Relaxed structures: amorphous W50Si37Mo13

A learned potential made each cell by melting and quenching, and DFT then relaxed it at 0 K.

A cell of the glass, with its volume free (13 Mo, 37 Si and 50 W atoms), relaxed in r2SCAN:
100
Lattice="11.4186 0 0 0 11.4186 0 0 0 11.4186" pbc="T T T"
W 8.487 0.568 0.153
W 6.751 7.37 0.245
W 5.393 4.929 0.35
Si 7.194 9.753 0.696
Si 9.022 3.066 0.752
Si 0.618 6.473 0.913
W 6.654 2.17 0.983
Si 3.761 3.152 1.049
W 1.205 4.01 0.966
W 3.11 6.019 1.06
W 0.439 11.143 1.05
W 9.713 9.651 1.189
W 4.153 8.64 1.637
Si 2.868 11.011 1.644
Mo 9.787 7.167 1.657
W 7.889 5.23 1.791
Mo 5.462 10.965 1.887
W 1.254 8.717 2.027
W 10.972 2.02 2.101
Si 10.578 4.838 2.219
Si 5.404 6.527 2.331
Si 2.01 2.518 2.718
Si 5.86 3.749 2.728
W 8.027 11.169 2.674
W 7.315 8.172 2.883
Mo 4.189 1.457 3.008
W 3.547 4.529 3.207
Si 10.565 11.048 3.192
Si 6.809 1.701 3.492
Si 3.096 7.194 3.502
W 8.942 3.54 3.661
W 0.325 6.935 3.76
Mo 1.413 0.459 3.851
Si 9.002 6.178 3.898
W 9.821 8.791 3.934
W 3.389 9.954 3.975
Mo 0.473 3.77 4.226
W 6.47 5.519 4.32
Si 10.356 1.669 4.48
Si 0.907 9.488 4.508
W 5.723 11.099 4.633
W 5.542 8.047 4.985
Si 7.815 9.817 4.971
Si 2.896 3.227 5.21
Si 1.843 5.587 5.166
Mo 5.394 2.803 5.261
Mo 8.061 1.099 5.675
Si 7.715 3.823 5.809
W 2.58 7.962 5.839
W 10.424 5.513 5.868
W 8.243 7.476 5.877
W 10.529 11.074 5.892
W 3.598 0.931 6.036
W 4.16 5.453 5.993
W 1.032 1.766 6.149
W 11.153 8.277 6.287
Si 4.23 9.867 6.346
Mo 10.021 2.933 6.644
Si 6.411 6.052 6.698
W 1.73 10.577 6.859
Si 5.901 0.77 7.092
Mo 1.521 4.154 7.222
W 6.667 9.828 7.242
Si 0.956 6.534 7.431
Si 8.98 9.3 7.378
Si 4.165 3.25 7.532
W 4.798 7.815 7.653
W 8.438 5.072 7.897
W 7.173 2.67 7.967
Si 0.011 0.886 8.256
Si 10.866 4.761 8.317
Si 3.219 5.92 8.276
Mo 8.985 0.525 8.382
W 11.095 9.786 8.409
W 10.123 7.167 8.511
W 2.378 1.641 8.631
W 2.197 8.506 8.602
W 4.153 10.924 8.599
W 5.529 5.054 8.795
W 7.277 7.283 8.787
Si 9.29 2.968 9.259
Si 5.917 9.21 9.645
W 6.529 0.407 9.695
Si 0.9 3.544 9.715
Mo 1.373 6.024 9.916
W 8.478 9.481 9.885
Si 5.742 2.848 10.095
W 3.334 3.98 10.074
W 1.668 10.881 10.052
W 4.401 7.15 10.296
W 7.622 4.741 10.401
Si 10.464 10.926 10.427
Si 8.964 7.043 10.738
Mo 10.896 1.915 10.787
Mo 11.194 8.368 10.777
W 10.315 4.978 10.862
Si 3.985 9.955 10.933
W 4.227 1.081 11.084
Si 2.274 8.217 11.159
Si 1.915 1.843 11.265

A cell of the glass, with its volume free (13 Mo, 37 Si and 50 W atoms), relaxed in r2SCAN:
100
Lattice="11.4392 0 0 0 11.4392 0 0 0 11.4392" pbc="T T T"
Si 9.263 1.993 0.034
W 11.286 0.377 0.342
Si 4.452 1.638 0.268
Si 1.821 8.162 0.342
W 8.647 11.055 0.252
Si 1.433 4.369 0.464
W 7.043 8.522 0.483
W 2.422 10.63 0.675
W 6.55 3.973 0.844
Si 6.103 0.152 1.142
W 3.709 3.904 1.106
W 8.023 6.151 1.065
Si 1.818 1.825 1.174
W 10.843 5.28 1.697
W 5.014 6.451 1.717
W 9.465 8.478 1.673
Mo 4.811 9.546 1.797
W 1.893 6.386 2.012
W 0.511 9.436 2.042
Mo 10.675 2.365 2.098
W 7.811 1.785 2.162
Si 10.047 10.994 2.419
Si 8.761 4.036 2.486
Mo 3.779 1.093 2.705
W 7.589 10.465 2.809
W 1.498 3.597 2.971
W 5.394 3.46 3.096
Mo 0.934 0.562 3.247
Si 6.921 5.451 3.167
Si 2.737 10.206 3.189
Si 3.471 5.1 3.383
W 6.909 8.005 3.37
Si 0.071 7.573 3.531
W 9.275 6.268 3.665
Si 4.167 7.726 3.658
W 6.13 1.131 4.192
Si 0.123 5.293 4.179
W 9.27 0.994 4.304
W 5.131 10.118 4.313
W 9.539 9.069 4.471
Si 11.196 2.551 4.591
Si 2.404 2.413 4.896
W 0.78 9.72 4.91
W 7.612 3.79 5.004
W 5.244 5.72 4.951
W 2.152 6.747 4.951
W 3.083 0.123 5.387
Si 3.225 9.042 5.447
W 7.44 10.247 5.624
Si 5.201 3.239 5.699
W 7.92 7.174 5.756
Si 9.642 4.912 5.99
Si 7.627 1.403 6.142
W 10.974 7.055 6.08
W 0.604 0.866 6.248
W 5.442 7.912 6.235
W 0.824 4.106 6.299
Si 3.229 4.891 6.258
Si 9.65 11.273 6.542
Si 5.292 0.675 6.555
Mo 9.715 2.569 6.827
Si 1.634 8.301 6.884
Si 6.83 5.285 7.006
W 3.386 2.562 7.315
Mo 9.147 8.951 7.616
Mo 4.332 9.968 7.56
W 0.12 10.016 7.654
Si 2.48 0.243 7.922
W 6.573 2.906 7.889
Si 6.751 9.799 7.925
W 1.801 6.201 7.994
Si 8.787 6.459 7.954
Si 0.509 2.454 8.244
W 4.654 5.289 8.183
Mo 7.953 0.442 8.469
W 10.616 4.884 8.506
Si 4.03 7.585 8.509
Si 11.099 7.563 8.558
W 4.906 1.022 9.029
W 6.584 7.581 8.953
W 10.436 0.562 9.057
Si 8.982 2.883 9.209
Mo 2.045 4.085 9.249
W 1.982 8.638 9.347
W 7.43 4.853 9.586
Si 1.107 10.905 9.813
Si 8.364 9.509 9.855
Si 3.604 10.586 9.938
W 4.726 3.526 10.008
Mo 2.405 1.555 10.147
W 9.207 7.192 10.349
Mo 6.071 10.424 10.26
W 6.954 1.784 10.675
Mo 11.277 3.044 10.674
W 3.086 6.067 10.673
W 0.382 6.292 10.672
Mo 10.884 9.151 10.701
Si 5.678 6.048 10.8
Si 9.58 4.775 10.97
W 4.458 8.344 10.957

A cell of the glass, with its volume free (13 Mo, 37 Si and 50 W atoms), relaxed in r2SCAN:
100
Lattice="11.4153 0 0 0 11.4153 0 0 0 11.4153" pbc="T T T"
W 8.794 0.64 0.132
Si 1.74 1.952 0.138
W 11.124 3.432 0.184
Si 4.714 5.848 0.19
Si 2.182 4.44 0.29
Si 3.353 9.409 0.324
Mo 2.4 7.084 0.353
Si 7.064 6.865 0.736
Mo 5.917 0.678 0.889
Mo 0.754 9.178 0.857
W 4.358 3.205 1.146
W 9.477 7.687 1.087
Si 7.144 2.813 1.181
W 7.233 9.513 1.169
Mo 3.059 0.239 1.335
W 11.388 0.575 1.263
W 0.211 5.922 1.336
W 8.823 4.872 1.355
Si 9.744 10.172 1.577
Mo 4.887 7.754 1.874
W 9.602 2.347 2.197
Si 4.964 10.197 2.23
Mo 6.036 4.973 2.255
W 1.27 3.193 2.352
W 3.165 5.571 2.356
Si 7.859 0.474 2.55
Si 4.426 1.415 2.997
Si 1.064 10.472 3.042
W 1.753 7.81 3.227
Si 9.872 6.321 3.274
W 7.526 7.125 3.286
W 10.74 8.567 3.318
Si 8.224 9.61 3.548
Si 2.231 1.502 3.807
Mo 6.486 2.347 3.769
Si 7.951 4.462 3.801
Si 1.205 5.231 3.824
W 10.489 4.129 3.953
Si 5.101 6.432 4.041
W 10.092 11.101 4.038
W 3.29 10.69 4.138
W 3.601 3.714 4.236
W 6.002 9.066 4.452
Si 8.765 1.826 4.633
Si 3.678 8.387 4.566
Si 5.552 0.173 4.668
Mo 11.407 1.936 4.704
W 2.859 6.178 5.335
W 11.373 6.808 5.429
W 8.935 5.773 5.684
W 8.724 8.451 5.707
W 1.209 11.236 5.688
W 6.244 4.978 5.761
W 7.609 11.002 5.834
Si 5.079 2.779 5.95
Si 11.061 9.286 5.902
W 2.671 2.021 6.284
Si 9.986 0.38 6.413
W 4.928 7.336 6.416
W 1.023 4.136 6.457
W 9.718 3.154 6.564
W 2.09 8.837 6.567
Mo 4.402 10.543 6.636
W 7.325 2.165 6.767
Si 0.35 1.696 7.309
Si 7.47 6.894 7.251
W 3.514 4.64 7.381
Si 1.596 6.556 7.475
Mo 6.494 9.121 7.647
Si 10.576 5.474 7.668
Si 6.402 0.199 8.044
Si 2.507 11.383 8.038
Si 8.942 9.673 8.135
W 4.459 1.788 8.177
Si 5.865 3.836 8.185
W 8.169 4.652 8.213
W 10.811 7.924 8.171
W 0.093 10.534 8.223
Si 4.046 8.583 8.328
W 8.991 0.834 8.635
Mo 5.679 6.283 8.8
W 10.701 3.323 8.928
W 1.853 2.584 9.085
Si 3.357 6.481 9.458
W 1.863 8.527 9.455
W 1.111 5.343 9.609
W 4.486 10.645 9.741
Mo 6.513 1.999 10.002
W 4.037 3.962 10.008
W 8.203 7.844 9.972
Si 11.049 1.086 10.142
W 7.271 10.431 10.095
W 9.67 5.577 10.368
Mo 1.668 11.096 10.378
Si 8.753 3.069 10.508
W 10.183 9.909 10.509
W 5.453 8.301 10.64
Si 3.971 1.495 10.671
Si 11.271 7.485 10.655
W 6.78 4.662 10.762

A cell of the glass, with its volume free (13 Mo, 37 Si and 50 W atoms), relaxed in r2SCAN:
100
Lattice="11.4525 0 0 0 11.4525 0 0 0 11.4525" pbc="T T T"
Si 4.733 5.7 0.462
Si 1.806 7.979 0.505
Si 1.979 11.019 0.647
W 4.387 0.503 0.719
Si 9.075 2.549 0.714
W 10.028 4.929 0.653
Si 8.931 9.968 0.718
Mo 1.929 2.081 0.914
W 6.224 7.815 1.06
W 3.826 9.493 1.338
W 11.15 0.202 1.36
Si 5.697 3.737 1.592
Si 10.602 7.953 1.639
Si 0.783 4.112 1.681
Si 8.035 6.033 1.784
Mo 3.337 4.335 2.086
W 6.33 10.457 2.131
Mo 3.495 7.081 2.245
W 8.625 0.533 2.268
Si 6.136 1.483 2.366
Mo 0.934 6.37 2.417
W 1.099 9.419 2.412
W 10.684 2.506 2.642
Mo 7.93 3.529 2.626
Si 3.564 1.621 2.806
W 8.424 8.311 2.811
Mo 5.844 5.859 3.123
Si 1.268 0.495 3.371
Mo 9.812 5.427 3.433
Si 5.422 8.503 3.364
Si 10.292 10.293 3.378
Mo 3.285 10.116 3.798
W 1.761 3.039 3.905
Mo 5.181 3.077 4.121
W 10.75 7.897 4.202
Si 7.811 10.308 4.211
Si 1.906 7.838 4.289
Si 5.253 0.161 4.372
W 7.46 1.422 4.587
W 3.02 5.407 4.552
Si 0.478 5.416 4.723
Si 8.195 6.966 4.938
W 7.762 4.328 5.142
W 10.32 3.264 5.171
Mo 4.279 7.576 5.282
Si 9.866 0.537 5.442
W 3.076 0.966 5.428
W 0.518 10.386 5.36
Si 5.47 5.379 5.533
Si 0.565 1.53 5.678
Si 6.529 8.702 5.793
Si 3.451 3.43 5.917
Si 2.732 9.397 6.083
W 10.119 6.223 6.375
Si 10.302 8.879 6.523
Si 5.995 3.137 6.604
Mo 1.184 7.127 6.639
W 5.783 0.701 6.735
W 1.06 3.994 6.746
W 7.997 10.553 6.667
W 8.333 2.1 6.936
Si 9.581 4.161 7.435
Si 5.673 6.977 7.376
W 8.121 7.819 7.534
Si 3.802 10.885 7.673
W 1.712 0.832 7.782
W 7.155 5.011 7.828
W 3.688 8.211 8.049
W 10.244 11.031 8.038
W 3.946 2.455 8.071
Si 2.521 5.539 8.07
W 1.136 9.675 8.097
Mo 10.873 2.154 8.278
W 5.979 9.713 8.417
W 10.505 7.842 8.774
W 7.704 0.58 8.935
W 11.37 5.143 8.958
Si 6.18 3.135 9.245
Mo 4.583 5.34 9.345
Si 8.905 5.939 9.422
W 1.818 3.267 9.461
W 1.633 7.486 9.52
W 5.227 0.69 9.593
Si 8.545 9.556 9.585
W 8.782 3.306 9.711
W 6.487 7.411 9.806
W 3.073 10.133 10.015
W 0.619 0.475 10.127
Si 2.953 1.233 10.202
W 9.487 0.498 10.722
W 4.027 7.752 10.766
W 11.357 9.444 10.896
W 11.212 2.86 11.016
W 4.298 3.287 11.019
Si 11.211 6.767 10.988
Si 5.673 9.891 10.983
W 7.109 4.965 11.106
W 2.045 5.353 11.168
W 6.858 1.897 11.422
W 8.829 7.622 11.373

A cell of the glass, with its volume free (13 Mo, 37 Si and 50 W atoms), relaxed in r2SCAN:
100
Lattice="11.4402 0 0 0 11.4402 0 0 0 11.4402" pbc="T T T"
W 10.239 0.295 0.276
Si 7.493 3.928 0.367
W 1.304 0.988 0.522
Si 4.963 4.725 0.531
Si 9.865 3.331 0.551
W 0.938 3.675 0.637
W 7.444 8.304 0.637
W 9.238 5.979 0.772
Mo 6.01 11.311 0.99
W 4.452 9.03 1.232
W 0.284 6.695 1.472
W 8.14 1.625 1.581
Si 5.565 6.872 1.575
Si 3.292 11.337 1.622
W 0.597 9.543 1.83
Si 8.272 10.422 1.79
Si 2.549 7.602 1.856
W 5.278 2.568 2.116
W 2.954 4.971 2.24
Si 2.687 2.45 2.332
W 10.971 2.327 2.582
W 9.759 8.471 2.591
Si 7.737 6.626 2.654
W 8.261 4.04 2.757
Si 0.561 4.648 2.998
W 5.735 4.946 3.109
W 1.33 0.477 3.247
W 6.729 8.873 3.241
Si 4.957 10.447 3.151
W 10.05 11.33 3.151
Mo 10.035 6.011 3.58
W 2.675 9.682 3.646
W 4.436 7.493 3.742
W 7.048 0.164 3.867
Mo 4.065 1.064 4.006
Si 8.809 1.996 4.094
W 1.298 7.416 4.176
Si 6.118 2.721 4.484
W 1.732 3.073 4.59
Si 3.135 5.405 4.666
Si 8.568 9.544 4.721
W 10.447 3.81 4.919
Si 7.962 5.615 5.002
W 11.387 10.077 4.98
Si 11.26 1.355 5.149
Si 10.388 7.786 5.105
Mo 5.548 5.544 5.583
W 4.822 10.007 5.579
Mo 9 0.252 5.925
Si 0.912 5.379 5.862
Si 3.643 2.361 6.04
Si 2.081 9.314 6.014
W 2.122 0.303 6.128
Mo 7.844 3.38 6.202
W 6.509 8.001 6.164
Mo 3.519 7.424 6.253
W 5.891 0.982 6.41
Mo 9.83 5.87 6.665
W 3.113 4.576 7.026
W 9.292 8.932 7.046
Si 5.503 3.58 7.122
Si 7.083 10.331 7.1
Mo 1.117 2.667 7.233
W 0.525 7.76 7.205
Si 11.237 0.223 7.284
Si 10.187 3.448 7.538
Si 7.927 1.515 7.823
W 7.64 6.081 7.812
Si 4.037 11.163 7.799
Si 5.168 6.451 7.866
W 4.878 8.929 8.327
W 0.526 5.372 8.406
W 2.194 9.533 8.506
W 3.938 2.059 8.556
W 2.841 6.711 8.744
Si 11.08 9.472 8.817
Si 7.122 3.663 8.89
W 9.348 11.195 8.921
W 7.629 8.791 9.118
Mo 6.228 0.164 9.196
W 1.654 0.688 9.155
W 9.905 7.155 9.166
Si 2.178 3.795 9.401
W 4.715 4.494 9.437
Mo 9.283 4.589 9.681
Mo 11.206 2.563 9.844
W 8.473 2.022 10.246
Si 7.67 6.464 10.353
W 0.786 7.799 10.361
Mo 5.273 6.974 10.488
Si 3.266 8.55 10.57
Si 5.73 9.525 10.593
W 3.802 11.267 10.568
W 5.839 2.247 10.843
Si 11.312 5.476 10.781
Si 1.002 10.243 10.841
Si 7.91 10.751 10.889
W 2.64 5.779 11.193
W 9.92 9.096 11.215
W 3.333 2.768 11.352

A cell of the glass, with its volume free (13 Mo, 37 Si and 50 W atoms), relaxed in r2SCAN:
100
Lattice="11.4501 0 0 0 11.4501 0 0 0 11.4501" pbc="T T T"
Si 1.93 0.051 0.209
Si 1.357 5.883 0.247
W 0.006 8.081 0.166
W 7.262 3.561 0.252
Si 4.861 3.91 0.431
Si 7.124 8.088 0.361
W 8.608 0.772 0.627
Si 3.829 6.063 0.589
W 3.277 2.014 0.9
W 9.07 9.426 0.903
W 5.836 1.449 1.06
Si 9.646 3.186 1.055
W 6.37 5.975 1.098
W 0.825 3.461 1.216
Si 9.41 7.007 1.331
W 6.446 10.215 1.41
W 11.049 10.819 1.526
W 3.802 10.449 1.687
W 2.329 7.579 1.941
Mo 11.446 5.76 2.219
Si 4.876 8.054 2.185
W 1.466 0.956 2.562
W 8.432 5.099 2.618
Si 1.571 9.843 2.723
W 7.838 2.512 2.897
Si 2.761 3.417 2.866
Mo 10.37 1.757 2.981
W 7.962 8.139 3.027
W 10.974 8.427 2.952
Mo 5.318 3.994 3.053
W 8.802 10.827 3.181
Si 6.557 0.491 3.408
Si 3.622 5.882 3.411
Mo 4.267 1.461 3.609
W 6.05 6.577 3.828
W 0.584 3.678 4.048
W 5.676 9.63 4.011
Si 10.419 5.721 4.418
W 1.4 6.563 4.435
W 3.022 10.835 4.528
W 11.305 10.97 4.505
Si 7.151 4.51 4.701
Si 8.742 1.122 4.963
Si 1.863 1.625 4.969
Mo 3.748 7.957 5.013
Si 9.463 9.03 4.996
Si 1.322 9.016 5.09
Mo 9.369 3.608 5.163
Mo 3.284 3.79 5.284
Si 5.278 0.192 5.513
W 6.39 2.356 5.458
Mo 8.399 6.527 5.564
Mo 7.482 10.518 5.822
Mo 10.967 1.622 5.967
Si 6.362 8.004 5.971
Mo 5.354 5.413 6.239
Si 10.84 7.268 6.427
Si 2.873 6.117 6.499
W 0.654 4.95 6.608
W 3.708 1.668 6.846
W 4.122 9.945 6.831
W 1.64 11.391 7.001
W 10.899 9.946 7.087
W 8.271 1.901 7.372
Si 1.32 2.583 7.362
Mo 7.675 4.509 7.414
W 1.677 8.201 7.388
Si 10.229 3.479 7.551
W 8.673 8.494 7.618
Si 5.632 3.155 7.789
W 4.67 7.374 7.856
Mo 6.114 0.488 8.026
W 3.143 4.14 8.011
Si 6.297 9.431 7.995
Si 8.676 11.052 8.135
W 9.789 5.804 8.25
W 10.885 1.146 8.611
Si 3.595 11.42 8.808
Si 11.149 8.195 9.029
Si 3.293 9.096 9.138
W 0.851 5.91 9.237
Si 6.664 7.424 9.39
W 5.391 5.08 9.462
W 2.005 1.674 9.625
Si 3.173 6.523 9.609
W 1.135 10.373 9.555
W 9.17 3.074 9.798
W 4.724 2.077 9.866
Si 7.85 5.28 9.888
Si 0.269 3.501 9.999
Si 7.239 1.389 10.055
W 7.333 10.069 10.136
W 10.048 10.343 10.091
W 9.008 7.567 10.227
W 2.755 4.164 10.611
Si 5.044 11.02 10.842
W 10.233 5.247 11.138
W 4.712 8.223 11.07
W 11.089 1.31 11.291
Si 2.359 9.156 11.411
